Relaxed structures from a DFT study of these cases:
- a 2-atom Ta cluster on bare TaC(100)
- a single Ta adatom on bare TaC(100)
- a 3-atom Ta cluster on bare TaC(100)
- a 4-atom Ta cluster on bare TaC(100)
- a 5-atom Ta cluster on bare TaC(100)
- a 6-atom Ta cluster on bare TaC(100)

They can include metastable forms and reference structures, such as a clean host or a free molecule. Learned potentials proposed many of the starting structures, and made any amorphous part.

A slab (C52Ta53), relaxed in r2SCAN+rVV10 with the first 52 atoms held:
105
Lattice="11.3545 0 0 0 11.3545 0 0 0 25.2" pbc="T T F"
C 0 0 2
Ta 2.184 0.437 2
C 4.367 0.873 2
Ta 6.551 1.31 2
C 8.734 1.747 2
Ta 10.918 2.184 2
C 1.747 2.62 2
Ta 3.93 3.057 2
C 6.114 3.494 2
Ta 8.298 3.93 2
C 10.481 4.367 2
Ta 1.31 4.804 2
C 3.494 5.24 2
Ta 5.677 5.677 2
C 7.861 6.114 2
Ta 10.044 6.551 2
C 0.873 6.987 2
Ta 3.057 7.424 2
C 5.24 7.861 2
Ta 7.424 8.298 2
C 9.608 8.734 2
Ta 0.437 9.171 2
C 2.62 9.608 2
Ta 4.804 10.044 2
C 6.987 10.481 2
Ta 9.171 10.918 2
Ta 0 0 4.227
C 2.184 0.437 4.227
Ta 4.367 0.873 4.227
C 6.551 1.31 4.227
Ta 8.734 1.747 4.227
C 10.918 2.184 4.227
Ta 1.747 2.62 4.227
C 3.93 3.057 4.227
Ta 6.114 3.494 4.227
C 8.298 3.93 4.227
Ta 10.481 4.367 4.227
C 1.31 4.804 4.227
Ta 3.494 5.24 4.227
C 5.677 5.677 4.227
Ta 7.861 6.114 4.227
C 10.044 6.551 4.227
Ta 0.873 6.987 4.227
C 3.057 7.424 4.227
Ta 5.24 7.861 4.227
C 7.424 8.298 4.227
Ta 9.608 8.734 4.227
C 0.437 9.171 4.227
Ta 2.62 9.608 4.227
C 4.804 10.044 4.227
Ta 6.987 10.481 4.227
C 9.171 10.918 4.227
Ta 2.181 0.433 6.397
Ta 6.567 1.34 6.426
Ta 10.887 2.201 6.426
Ta 3.94 3.063 6.397
Ta 1.299 4.798 6.397
Ta 5.707 5.66 6.426
Ta 10.026 6.521 6.426
Ta 3.058 7.428 6.397
Ta 7.429 8.287 6.397
Ta 0.44 9.169 6.397
Ta 4.8 10.046 6.397
Ta 9.165 10.928 6.397
C 11.351 0.001 6.478
C 4.367 0.876 6.478
C 8.733 1.742 6.482
C 1.743 2.617 6.477
C 6.109 3.494 6.482
Ta 8.297 3.931 6.536
C 10.485 4.367 6.482
C 3.497 5.244 6.477
C 7.861 6.119 6.482
C 0.872 6.984 6.478
C 5.243 7.86 6.478
C 9.61 8.731 6.476
C 2.62 9.608 6.471
C 6.984 10.485 6.477
Ta 4.362 0.858 8.548
Ta 1.757 2.608 8.545
Ta 3.482 5.253 8.545
Ta 0.877 7.003 8.548
Ta 5.225 7.865 8.548
Ta 9.62 8.745 8.545
Ta 2.62 9.608 8.544
Ta 6.974 10.47 8.545
Ta 0.015 11.35 8.548
Ta 8.746 1.684 8.633
Ta 6.051 3.481 8.633
C 8.297 3.931 8.61
Ta 10.543 4.38 8.633
Ta 7.848 6.177 8.633
C 2.18 0.435 8.722
C 6.534 1.292 8.718
C 10.936 2.168 8.718
C 3.924 3.057 8.742
C 1.315 4.804 8.742
C 5.658 5.693 8.718
C 10.06 6.569 8.718
C 3.06 7.426 8.722
C 7.423 8.303 8.742
C 0.438 9.168 8.722
C 4.801 10.048 8.722
C 9.171 10.912 8.742
Ta 8.297 3.93 10.531

A slab (C52Ta53), relaxed in r2SCAN+rVV10 with the first 52 atoms held:
105
Lattice="11.3545 0 0 0 11.3545 0 0 0 25.2" pbc="T T F"
C 0 0 2
Ta 2.184 0.437 2
C 4.367 0.873 2
Ta 6.551 1.31 2
C 8.734 1.747 2
Ta 10.918 2.184 2
C 1.747 2.62 2
Ta 3.93 3.057 2
C 6.114 3.494 2
Ta 8.298 3.93 2
C 10.481 4.367 2
Ta 1.31 4.804 2
C 3.494 5.24 2
Ta 5.677 5.677 2
C 7.861 6.114 2
Ta 10.044 6.551 2
C 0.873 6.987 2
Ta 3.057 7.424 2
C 5.24 7.861 2
Ta 7.424 8.298 2
C 9.608 8.734 2
Ta 0.437 9.171 2
C 2.62 9.608 2
Ta 4.804 10.044 2
C 6.987 10.481 2
Ta 9.171 10.918 2
Ta 0 0 4.227
C 2.184 0.437 4.227
Ta 4.367 0.873 4.227
C 6.551 1.31 4.227
Ta 8.734 1.747 4.227
C 10.918 2.184 4.227
Ta 1.747 2.62 4.227
C 3.93 3.057 4.227
Ta 6.114 3.494 4.227
C 8.298 3.93 4.227
Ta 10.481 4.367 4.227
C 1.31 4.804 4.227
Ta 3.494 5.24 4.227
C 5.677 5.677 4.227
Ta 7.861 6.114 4.227
C 10.044 6.551 4.227
Ta 0.873 6.987 4.227
C 3.057 7.424 4.227
Ta 5.24 7.861 4.227
C 7.424 8.298 4.227
Ta 9.608 8.734 4.227
C 0.437 9.171 4.227
Ta 2.62 9.608 4.227
C 4.804 10.044 4.227
Ta 6.987 10.481 4.227
C 9.171 10.918 4.227
Ta 2.206 0.436 6.397
C 8.742 1.738 6.431
Ta 10.912 2.188 6.392
Ta 3.936 3.053 6.392
C 6.106 3.502 6.431
Ta 1.288 4.804 6.397
Ta 5.686 5.687 6.393
Ta 10.03 6.529 6.409
Ta 3.051 7.436 6.393
Ta 7.424 8.297 6.401
Ta 0.443 9.159 6.393
Ta 4.818 10.067 6.409
Ta 9.162 10.908 6.393
C 4.377 0.885 6.497
C 1.747 2.62 6.468
C 10.471 4.355 6.497
C 3.481 5.25 6.466
C 7.855 6.109 6.497
C 0.865 6.982 6.471
C 5.238 7.875 6.473
C 9.61 8.72 6.473
C 2.629 9.613 6.471
C 6.993 10.486 6.497
C 0.013 11.345 6.466
Ta 6.577 1.349 6.569
Ta 8.271 3.892 6.569
Ta 1.747 2.62 8.536
Ta 3.428 5.278 8.533
Ta 0.858 6.997 8.543
Ta 5.22 7.868 8.543
Ta 9.628 8.727 8.543
Ta 2.635 9.598 8.543
Ta 0.066 11.317 8.533
Ta 4.33 0.871 8.578
Ta 8.905 1.621 8.565
Ta 5.943 3.619 8.565
Ta 10.518 4.37 8.578
Ta 7.854 6.167 8.578
Ta 6.994 10.429 8.578
C 2.204 0.44 8.73
C 10.968 2.156 8.71
C 3.88 3.085 8.71
C 1.29 4.801 8.73
C 5.632 5.733 8.711
C 10.032 6.524 8.74
C 3.046 7.439 8.721
C 7.424 8.297 8.738
C 0.447 9.156 8.721
C 4.816 10.071 8.74
C 9.216 10.863 8.711
C 6.608 1.397 8.909
C 8.24 3.844 8.91
Ta 7.424 2.62 10.421

A slab (C52Ta53), relaxed in RPBE with the first 52 atoms held:
105
Lattice="11.3545 0 0 0 11.3545 0 0 0 25.2" pbc="T T F"
C 0 0 2
Ta 2.184 0.437 2
C 4.367 0.873 2
Ta 6.551 1.31 2
C 8.734 1.747 2
Ta 10.918 2.184 2
C 1.747 2.62 2
Ta 3.93 3.057 2
C 6.114 3.494 2
Ta 8.298 3.93 2
C 10.481 4.367 2
Ta 1.31 4.804 2
C 3.494 5.24 2
Ta 5.677 5.677 2
C 7.861 6.114 2
Ta 10.044 6.551 2
C 0.873 6.987 2
Ta 3.057 7.424 2
C 5.24 7.861 2
Ta 7.424 8.298 2
C 9.608 8.734 2
Ta 0.437 9.171 2
C 2.62 9.608 2
Ta 4.804 10.044 2
C 6.987 10.481 2
Ta 9.171 10.918 2
Ta 0 0 4.227
C 2.184 0.437 4.227
Ta 4.367 0.873 4.227
C 6.551 1.31 4.227
Ta 8.734 1.747 4.227
C 10.918 2.184 4.227
Ta 1.747 2.62 4.227
C 3.93 3.057 4.227
Ta 6.114 3.494 4.227
C 8.298 3.93 4.227
Ta 10.481 4.367 4.227
C 1.31 4.804 4.227
Ta 3.494 5.24 4.227
C 5.677 5.677 4.227
Ta 7.861 6.114 4.227
C 10.044 6.551 4.227
Ta 0.873 6.987 4.227
C 3.057 7.424 4.227
Ta 5.24 7.861 4.227
C 7.424 8.298 4.227
Ta 9.608 8.734 4.227
C 0.437 9.171 4.227
Ta 2.62 9.608 4.227
C 4.804 10.044 4.227
Ta 6.987 10.481 4.227
C 9.171 10.918 4.227
Ta 2.182 0.434 6.43
Ta 3.94 3.061 6.431
Ta 1.3 4.8 6.431
Ta 3.058 7.427 6.43
Ta 7.428 8.288 6.431
Ta 0.44 9.17 6.43
Ta 4.801 10.046 6.43
Ta 9.167 10.928 6.431
C 11.352 0.001 6.504
C 4.368 0.875 6.504
Ta 6.566 1.336 6.461
C 8.735 1.742 6.51
Ta 10.892 2.199 6.461
C 1.744 2.619 6.503
C 6.11 3.494 6.51
C 10.485 4.367 6.51
C 3.496 5.242 6.503
Ta 5.703 5.662 6.461
C 7.861 6.118 6.51
Ta 10.029 6.525 6.461
C 0.873 6.985 6.504
C 5.243 7.86 6.504
C 9.609 8.732 6.503
C 2.62 9.608 6.496
C 6.986 10.484 6.503
Ta 8.298 3.93 6.571
Ta 4.361 0.859 8.602
Ta 1.757 2.608 8.6
Ta 3.483 5.253 8.6
Ta 0.879 7.002 8.602
Ta 5.226 7.867 8.602
Ta 9.62 8.745 8.6
Ta 2.62 9.608 8.599
Ta 6.975 10.471 8.6
Ta 0.015 11.348 8.602
Ta 8.747 1.683 8.69
Ta 6.051 3.482 8.69
C 8.298 3.93 8.674
Ta 10.545 4.379 8.69
Ta 7.849 6.177 8.69
C 2.18 0.435 8.793
C 6.535 1.293 8.789
C 10.935 2.168 8.789
C 3.923 3.056 8.814
C 1.318 4.804 8.814
C 5.661 5.692 8.789
C 10.06 6.567 8.789
C 3.061 7.426 8.793
C 7.424 8.305 8.814
C 0.439 9.167 8.793
C 4.802 10.048 8.793
C 9.171 10.91 8.814
Ta 8.298 3.93 10.619

A slab (C52Ta53), relaxed in PBEsol with the first 52 atoms held:
105
Lattice="11.3545 0 0 0 11.3545 0 0 0 25.2" pbc="T T F"
C 0 0 2
Ta 2.184 0.437 2
C 4.367 0.873 2
Ta 6.551 1.31 2
C 8.734 1.747 2
Ta 10.918 2.184 2
C 1.747 2.62 2
Ta 3.93 3.057 2
C 6.114 3.494 2
Ta 8.298 3.93 2
C 10.481 4.367 2
Ta 1.31 4.804 2
C 3.494 5.24 2
Ta 5.677 5.677 2
C 7.861 6.114 2
Ta 10.044 6.551 2
C 0.873 6.987 2
Ta 3.057 7.424 2
C 5.24 7.861 2
Ta 7.424 8.298 2
C 9.608 8.734 2
Ta 0.437 9.171 2
C 2.62 9.608 2
Ta 4.804 10.044 2
C 6.987 10.481 2
Ta 9.171 10.918 2
Ta 0 0 4.227
C 2.184 0.437 4.227
Ta 4.367 0.873 4.227
C 6.551 1.31 4.227
Ta 8.734 1.747 4.227
C 10.918 2.184 4.227
Ta 1.747 2.62 4.227
C 3.93 3.057 4.227
Ta 6.114 3.494 4.227
C 8.298 3.93 4.227
Ta 10.481 4.367 4.227
C 1.31 4.804 4.227
Ta 3.494 5.24 4.227
C 5.677 5.677 4.227
Ta 7.861 6.114 4.227
C 10.044 6.551 4.227
Ta 0.873 6.987 4.227
C 3.057 7.424 4.227
Ta 5.24 7.861 4.227
C 7.424 8.298 4.227
Ta 9.608 8.734 4.227
C 0.437 9.171 4.227
Ta 2.62 9.608 4.227
C 4.804 10.044 4.227
Ta 6.987 10.481 4.227
C 9.171 10.918 4.227
Ta 2.184 0.433 6.389
Ta 6.569 1.338 6.416
Ta 10.891 2.2 6.416
Ta 3.941 3.061 6.39
Ta 1.301 4.8 6.39
Ta 5.705 5.66 6.416
Ta 10.028 6.523 6.416
Ta 3.057 7.428 6.389
Ta 7.429 8.288 6.39
Ta 0.441 9.171 6.389
Ta 4.801 10.044 6.389
Ta 9.167 10.927 6.39
C 11.353 0.003 6.46
C 4.37 0.875 6.46
C 8.736 1.741 6.464
C 1.744 2.618 6.46
C 6.109 3.493 6.464
Ta 8.298 3.93 6.495
C 10.488 4.367 6.464
C 3.498 5.242 6.46
C 7.861 6.12 6.464
C 0.872 6.985 6.46
C 5.243 7.858 6.46
C 9.61 8.73 6.46
C 2.621 9.607 6.453
C 6.986 10.485 6.46
Ta 4.363 0.859 8.524
Ta 1.758 2.608 8.523
Ta 3.484 5.252 8.523
Ta 0.878 7.002 8.524
Ta 5.227 7.865 8.524
Ta 9.62 8.745 8.523
Ta 2.621 9.608 8.521
Ta 6.976 10.471 8.523
Ta 0.015 11.35 8.524
Ta 8.747 1.686 8.601
Ta 6.054 3.481 8.601
C 8.298 3.93 8.573
Ta 10.543 4.379 8.601
Ta 7.849 6.175 8.601
C 2.18 0.435 8.699
C 6.536 1.293 8.696
C 10.935 2.168 8.696
C 3.926 3.057 8.718
C 1.316 4.804 8.718
C 5.661 5.693 8.696
C 10.06 6.567 8.696
C 3.061 7.426 8.699
C 7.425 8.303 8.718
C 0.439 9.167 8.699
C 4.803 10.048 8.699
C 9.172 10.912 8.718
Ta 8.298 3.93 10.487

A slab (C52Ta54, net moment 0.6 μB), relaxed in r2SCAN+rVV10 with the first 52 atoms held:
106
Lattice="11.3545 0 0 0 11.3545 0 0 0 25.2" pbc="T T F"
C 0 0 2
Ta 2.184 0.437 2
C 4.367 0.873 2
Ta 6.551 1.31 2
C 8.734 1.747 2
Ta 10.918 2.184 2
C 1.747 2.62 2
Ta 3.93 3.057 2
C 6.114 3.494 2
Ta 8.298 3.93 2
C 10.481 4.367 2
Ta 1.31 4.804 2
C 3.494 5.24 2
Ta 5.677 5.677 2
C 7.861 6.114 2
Ta 10.044 6.551 2
C 0.873 6.987 2
Ta 3.057 7.424 2
C 5.24 7.861 2
Ta 7.424 8.298 2
C 9.608 8.734 2
Ta 0.437 9.171 2
C 2.62 9.608 2
Ta 4.804 10.044 2
C 6.987 10.481 2
Ta 9.171 10.918 2
Ta 0 0 4.227
C 2.184 0.437 4.227
Ta 4.367 0.873 4.227
C 6.551 1.31 4.227
Ta 8.734 1.747 4.227
C 10.918 2.184 4.227
Ta 1.747 2.62 4.227
C 3.93 3.057 4.227
Ta 6.114 3.494 4.227
C 8.298 3.93 4.227
Ta 10.481 4.367 4.227
C 1.31 4.804 4.227
Ta 3.494 5.24 4.227
C 5.677 5.677 4.227
Ta 7.861 6.114 4.227
C 10.044 6.551 4.227
Ta 0.873 6.987 4.227
C 3.057 7.424 4.227
Ta 5.24 7.861 4.227
C 7.424 8.298 4.227
Ta 9.608 8.734 4.227
C 0.437 9.171 4.227
Ta 2.62 9.608 4.227
C 4.804 10.044 4.227
Ta 6.987 10.481 4.227
C 9.171 10.918 4.227
Ta 2.172 0.412 6.404
Ta 6.547 1.32 6.389
Ta 10.918 2.183 6.397
Ta 3.935 3.047 6.389
Ta 8.31 3.954 6.404
Ta 1.292 4.816 6.407
Ta 5.694 5.68 6.392
Ta 3.036 7.435 6.409
Ta 7.446 8.286 6.409
Ta 4.788 10.041 6.392
Ta 9.189 10.904 6.407
C 11.352 0 6.497
C 4.362 0.868 6.471
C 8.733 1.752 6.472
C 1.748 2.614 6.472
C 6.12 3.499 6.471
C 10.484 4.367 6.497
C 3.496 5.238 6.467
C 7.866 6.119 6.498
Ta 10.06 6.576 6.549
C 0.881 6.981 6.458
C 5.241 7.861 6.471
C 9.601 8.74 6.458
Ta 0.422 9.145 6.549
C 2.616 9.602 6.498
C 6.985 10.483 6.467
Ta 4.367 0.884 8.541
Ta 8.707 1.744 8.541
Ta 1.775 2.623 8.541
Ta 6.114 3.482 8.54
Ta 3.53 5.221 8.535
Ta 5.241 7.861 8.539
Ta 6.952 10.5 8.535
Ta 11.345 0.064 8.601
Ta 10.491 4.303 8.601
Ta 7.811 6.093 8.61
Ta 0.975 6.907 8.644
Ta 9.506 8.814 8.644
Ta 2.671 9.628 8.61
C 2.188 0.435 8.729
C 6.548 1.319 8.717
C 10.918 2.183 8.749
C 3.934 3.047 8.717
C 8.293 3.931 8.729
C 1.334 4.772 8.721
C 5.681 5.676 8.732
C 10.046 6.559 8.682
C 3.085 7.399 8.723
C 7.397 8.322 8.723
C 0.436 9.162 8.681
C 4.801 10.045 8.732
C 9.148 10.948 8.721
Ta 10.137 6.905 10.657
Ta 0.345 8.816 10.657

A slab (C52Ta54), relaxed in RPBE with the first 52 atoms held:
106
Lattice="11.3545 0 0 0 11.3545 0 0 0 25.2" pbc="T T F"
C 0 0 2
Ta 2.184 0.437 2
C 4.367 0.873 2
Ta 6.551 1.31 2
C 8.734 1.747 2
Ta 10.918 2.184 2
C 1.747 2.62 2
Ta 3.93 3.057 2
C 6.114 3.494 2
Ta 8.298 3.93 2
C 10.481 4.367 2
Ta 1.31 4.804 2
C 3.494 5.24 2
Ta 5.677 5.677 2
C 7.861 6.114 2
Ta 10.044 6.551 2
C 0.873 6.987 2
Ta 3.057 7.424 2
C 5.24 7.861 2
Ta 7.424 8.298 2
C 9.608 8.734 2
Ta 0.437 9.171 2
C 2.62 9.608 2
Ta 4.804 10.044 2
C 6.987 10.481 2
Ta 9.171 10.918 2
Ta 0 0 4.227
C 2.184 0.437 4.227
Ta 4.367 0.873 4.227
C 6.551 1.31 4.227
Ta 8.734 1.747 4.227
C 10.918 2.184 4.227
Ta 1.747 2.62 4.227
C 3.93 3.057 4.227
Ta 6.114 3.494 4.227
C 8.298 3.93 4.227
Ta 10.481 4.367 4.227
C 1.31 4.804 4.227
Ta 3.494 5.24 4.227
C 5.677 5.677 4.227
Ta 7.861 6.114 4.227
C 10.044 6.551 4.227
Ta 0.873 6.987 4.227
C 3.057 7.424 4.227
Ta 5.24 7.861 4.227
C 7.424 8.298 4.227
Ta 9.608 8.734 4.227
C 0.437 9.171 4.227
Ta 2.62 9.608 4.227
C 4.804 10.044 4.227
Ta 6.987 10.481 4.227
C 9.171 10.918 4.227
Ta 2.176 0.417 6.438
Ta 6.549 1.319 6.424
Ta 10.918 2.184 6.435
Ta 3.932 3.049 6.424
Ta 8.305 3.95 6.438
Ta 1.294 4.815 6.44
Ta 5.69 5.679 6.428
Ta 3.037 7.432 6.441
Ta 7.444 8.29 6.441
Ta 4.791 10.042 6.428
Ta 9.188 10.907 6.44
C 0 -0.001 6.522
C 4.364 0.869 6.497
C 8.733 1.752 6.498
C 1.748 2.616 6.498
C 6.117 3.498 6.497
C 10.481 4.368 6.522
C 3.495 5.238 6.495
C 7.864 6.118 6.526
C 0.878 6.982 6.493
C 5.24 7.861 6.498
C 9.603 8.74 6.493
C 2.617 9.603 6.526
C 6.986 10.484 6.495
Ta 10.056 6.574 6.581
Ta 0.424 9.148 6.581
Ta 4.369 0.883 8.597
Ta 8.709 1.746 8.596
Ta 1.772 2.621 8.596
Ta 6.112 3.484 8.597
Ta 3.523 5.223 8.592
Ta 5.24 7.861 8.594
Ta 6.958 10.499 8.592
Ta 11.346 0.066 8.652
Ta 10.489 4.301 8.652
Ta 7.806 6.094 8.662
C 10.043 6.556 8.749
Ta 0.964 6.914 8.708
Ta 9.517 8.808 8.708
C 0.438 9.165 8.75
Ta 2.675 9.628 8.662
C 2.189 0.435 8.803
C 6.549 1.319 8.79
C 10.918 2.183 8.82
C 3.933 3.048 8.79
C 8.293 3.932 8.803
C 1.329 4.774 8.792
C 5.676 5.676 8.803
C 3.082 7.404 8.795
C 7.399 8.318 8.795
C 4.805 10.046 8.803
C 9.152 10.947 8.792
Ta 10.147 6.885 10.757
Ta 0.335 8.837 10.757

A slab (C52Ta54), relaxed in PBEsol with the first 52 atoms held:
106
Lattice="11.3545 0 0 0 11.3545 0 0 0 25.2" pbc="T T F"
C 0 0 2
Ta 2.184 0.437 2
C 4.367 0.873 2
Ta 6.551 1.31 2
C 8.734 1.747 2
Ta 10.918 2.184 2
C 1.747 2.62 2
Ta 3.93 3.057 2
C 6.114 3.494 2
Ta 8.298 3.93 2
C 10.481 4.367 2
Ta 1.31 4.804 2
C 3.494 5.24 2
Ta 5.677 5.677 2
C 7.861 6.114 2
Ta 10.044 6.551 2
C 0.873 6.987 2
Ta 3.057 7.424 2
C 5.24 7.861 2
Ta 7.424 8.298 2
C 9.608 8.734 2
Ta 0.437 9.171 2
C 2.62 9.608 2
Ta 4.804 10.044 2
C 6.987 10.481 2
Ta 9.171 10.918 2
Ta 0 0 4.227
C 2.184 0.437 4.227
Ta 4.367 0.873 4.227
C 6.551 1.31 4.227
Ta 8.734 1.747 4.227
C 10.918 2.184 4.227
Ta 1.747 2.62 4.227
C 3.93 3.057 4.227
Ta 6.114 3.494 4.227
C 8.298 3.93 4.227
Ta 10.481 4.367 4.227
C 1.31 4.804 4.227
Ta 3.494 5.24 4.227
C 5.677 5.677 4.227
Ta 7.861 6.114 4.227
C 10.044 6.551 4.227
Ta 0.873 6.987 4.227
C 3.057 7.424 4.227
Ta 5.24 7.861 4.227
C 7.424 8.298 4.227
Ta 9.608 8.734 4.227
C 0.437 9.171 4.227
Ta 2.62 9.608 4.227
C 4.804 10.044 4.227
Ta 6.987 10.481 4.227
C 9.171 10.918 4.227
Ta 2.175 0.417 6.397
Ta 6.547 1.319 6.385
Ta 10.918 2.184 6.393
Ta 3.933 3.048 6.385
Ta 8.305 3.951 6.397
Ta 1.294 4.813 6.398
Ta 5.69 5.68 6.389
C 0.88 6.981 6.446
Ta 3.038 7.433 6.4
Ta 7.442 8.289 6.4
C 9.6 8.742 6.446
Ta 4.79 10.042 6.389
Ta 9.187 10.909 6.398
C 11.353 0.001 6.476
C 4.364 0.869 6.455
C 8.733 1.753 6.455
C 1.748 2.615 6.455
C 6.117 3.498 6.455
C 10.482 4.366 6.476
C 3.495 5.238 6.453
C 7.861 6.118 6.479
Ta 10.056 6.575 6.506
C 5.24 7.861 6.455
Ta 0.424 9.148 6.506
C 2.619 9.604 6.479
C 6.986 10.484 6.453
Ta 4.367 0.883 8.521
Ta 8.709 1.747 8.52
Ta 1.772 2.621 8.52
Ta 6.113 3.485 8.521
Ta 3.524 5.223 8.517
Ta 5.24 7.861 8.518
Ta 6.957 10.499 8.517
Ta 11.344 0.064 8.568
Ta 10.491 4.303 8.568
Ta 7.807 6.096 8.578
C 10.046 6.562 8.65
Ta 0.97 6.909 8.612
Ta 9.51 8.813 8.612
C 0.434 9.161 8.65
Ta 2.674 9.627 8.578
C 2.187 0.433 8.709
C 6.548 1.32 8.697
C 10.918 2.184 8.724
C 3.932 3.048 8.697
C 8.293 3.935 8.709
C 1.329 4.773 8.7
C 5.678 5.677 8.709
C 3.082 7.403 8.703
C 7.399 8.319 8.703
C 4.802 10.046 8.709
C 9.151 10.949 8.7
Ta 10.152 6.897 10.618
Ta 0.329 8.825 10.618

A slab (C52Ta55, net moment 0.9 μB), relaxed in r2SCAN+rVV10 with the first 52 atoms held:
107
Lattice="11.3545 0 0 0 11.3545 0 0 0 25.2" pbc="T T F"
C 0 0 2
Ta 2.184 0.437 2
C 4.367 0.873 2
Ta 6.551 1.31 2
C 8.734 1.747 2
Ta 10.918 2.184 2
C 1.747 2.62 2
Ta 3.93 3.057 2
C 6.114 3.494 2
Ta 8.298 3.93 2
C 10.481 4.367 2
Ta 1.31 4.804 2
C 3.494 5.24 2
Ta 5.677 5.677 2
C 7.861 6.114 2
Ta 10.044 6.551 2
C 0.873 6.987 2
Ta 3.057 7.424 2
C 5.24 7.861 2
Ta 7.424 8.298 2
C 9.608 8.734 2
Ta 0.437 9.171 2
C 2.62 9.608 2
Ta 4.804 10.044 2
C 6.987 10.481 2
Ta 9.171 10.918 2
Ta 0 0 4.227
C 2.184 0.437 4.227
Ta 4.367 0.873 4.227
C 6.551 1.31 4.227
Ta 8.734 1.747 4.227
C 10.918 2.184 4.227
Ta 1.747 2.62 4.227
C 3.93 3.057 4.227
Ta 6.114 3.494 4.227
C 8.298 3.93 4.227
Ta 10.481 4.367 4.227
C 1.31 4.804 4.227
Ta 3.494 5.24 4.227
C 5.677 5.677 4.227
Ta 7.861 6.114 4.227
C 10.044 6.551 4.227
Ta 0.873 6.987 4.227
C 3.057 7.424 4.227
Ta 5.24 7.861 4.227
C 7.424 8.298 4.227
Ta 9.608 8.734 4.227
C 0.437 9.171 4.227
Ta 2.62 9.608 4.227
C 4.804 10.044 4.227
Ta 6.987 10.481 4.227
C 9.171 10.918 4.227
Ta 2.202 0.443 6.407
C 4.367 0.874 6.391
Ta 10.919 2.186 6.389
Ta 8.284 3.91 6.405
Ta 1.322 4.796 6.406
Ta 5.673 5.665 6.401
Ta 10.051 6.543 6.393
Ta 3.056 7.433 6.402
Ta 7.413 8.314 6.399
Ta 0.44 9.172 6.386
Ta 9.143 10.924 6.402
C 0 0 6.474
Ta 6.538 1.306 6.512
C 8.737 1.745 6.489
C 1.746 2.622 6.483
Ta 3.952 3.046 6.546
C 6.119 3.498 6.491
C 10.484 4.364 6.47
C 3.495 5.248 6.498
C 7.862 6.111 6.471
C 0.873 6.987 6.47
C 5.241 7.857 6.497
C 9.603 8.733 6.471
C 2.615 9.607 6.485
Ta 4.814 10.064 6.546
C 6.987 10.476 6.492
Ta 4.301 0.864 8.55
Ta 10.482 4.383 8.54
Ta 7.886 6.129 8.539
Ta 0.86 6.979 8.543
Ta 9.624 8.729 8.539
Ta 0.011 11.344 8.544
C 6.585 1.316 8.625
Ta 8.816 1.758 8.585
Ta 1.694 2.626 8.594
Ta 3.462 5.284 8.578
Ta 5.251 7.812 8.573
Ta 2.57 9.578 8.592
C 2.138 0.428 8.693
C 10.923 2.185 8.743
Ta 6.146 3.567 8.665
C 8.31 3.945 8.719
C 1.309 4.815 8.737
C 5.684 5.69 8.741
C 10.046 6.548 8.717
C 3.056 7.418 8.744
C 7.43 8.285 8.731
C 0.429 9.165 8.725
Ta 7.035 10.425 8.669
C 9.179 10.902 8.715
C 3.926 3.057 8.759
C 4.788 10.045 8.758
Ta 6.438 1.284 10.646
Ta 4.121 2.386 10.755
Ta 4.698 10.75 10.752

A slab (C52Ta55, net moment 0.3 μB), relaxed in r2SCAN+rVV10 with the first 52 atoms held:
107
Lattice="11.3545 0 0 0 11.3545 0 0 0 25.2" pbc="T T F"
C 0 0 2
Ta 2.184 0.437 2
C 4.367 0.873 2
Ta 6.551 1.31 2
C 8.734 1.747 2
Ta 10.918 2.184 2
C 1.747 2.62 2
Ta 3.93 3.057 2
C 6.114 3.494 2
Ta 8.298 3.93 2
C 10.481 4.367 2
Ta 1.31 4.804 2
C 3.494 5.24 2
Ta 5.677 5.677 2
C 7.861 6.114 2
Ta 10.044 6.551 2
C 0.873 6.987 2
Ta 3.057 7.424 2
C 5.24 7.861 2
Ta 7.424 8.298 2
C 9.608 8.734 2
Ta 0.437 9.171 2
C 2.62 9.608 2
Ta 4.804 10.044 2
C 6.987 10.481 2
Ta 9.171 10.918 2
Ta 0 0 4.227
C 2.184 0.437 4.227
Ta 4.367 0.873 4.227
C 6.551 1.31 4.227
Ta 8.734 1.747 4.227
C 10.918 2.184 4.227
Ta 1.747 2.62 4.227
C 3.93 3.057 4.227
Ta 6.114 3.494 4.227
C 8.298 3.93 4.227
Ta 10.481 4.367 4.227
C 1.31 4.804 4.227
Ta 3.494 5.24 4.227
C 5.677 5.677 4.227
Ta 7.861 6.114 4.227
C 10.044 6.551 4.227
Ta 0.873 6.987 4.227
C 3.057 7.424 4.227
Ta 5.24 7.861 4.227
C 7.424 8.298 4.227
Ta 9.608 8.734 4.227
C 0.437 9.171 4.227
Ta 2.62 9.608 4.227
C 4.804 10.044 4.227
Ta 6.987 10.481 4.227
C 9.171 10.918 4.227
Ta 5.655 5.668 6.344
Ta 2.179 0.443 6.394
Ta 6.542 1.316 6.396
Ta 10.926 2.195 6.396
Ta 8.284 3.939 6.404
C 3.482 5.235 6.368
Ta 10.066 6.544 6.396
Ta 7.405 8.283 6.408
Ta 0.446 9.163 6.396
Ta 4.796 10.032 6.397
Ta 9.173 10.926 6.386
C 11.351 0.003 6.469
C 4.363 0.864 6.496
C 8.73 1.751 6.474
C 1.745 2.614 6.485
Ta 3.933 3.081 6.514
C 6.118 3.49 6.503
C 10.476 4.366 6.495
Ta 1.3 4.805 6.465
C 7.862 6.114 6.484
C 0.871 6.995 6.478
Ta 3.07 7.401 6.513
C 5.246 7.855 6.503
C 9.606 8.738 6.471
C 2.617 9.607 6.497
C 6.987 10.482 6.472
Ta 8.755 1.744 8.544
Ta 3.421 5.224 8.501
Ta 9.593 8.766 8.538
Ta 7.008 10.487 8.539
Ta 11.334 11.349 8.54
Ta 4.367 0.812 8.567
Ta 1.713 2.549 8.629
Ta 6.179 3.401 8.627
Ta 10.447 4.334 8.593
C 1.3 4.804 8.636
Ta 7.993 6.152 8.557
Ta 0.814 7.038 8.625
Ta 5.261 7.959 8.631
Ta 2.582 9.646 8.576
C 2.184 0.426 8.744
C 6.556 1.324 8.713
C 10.909 2.17 8.737
C 3.945 3.047 8.721
C 10.022 6.56 8.722
C 3.06 7.434 8.709
C 0.425 9.183 8.732
C 4.821 10.027 8.732
C 9.165 10.923 8.714
C 8.262 3.963 8.784
C 7.411 8.259 8.764
C 4.881 5.554 10.224
Ta 3.976 3.802 10.695
Ta 1.546 4.863 10.682
Ta 3.349 6.798 10.691
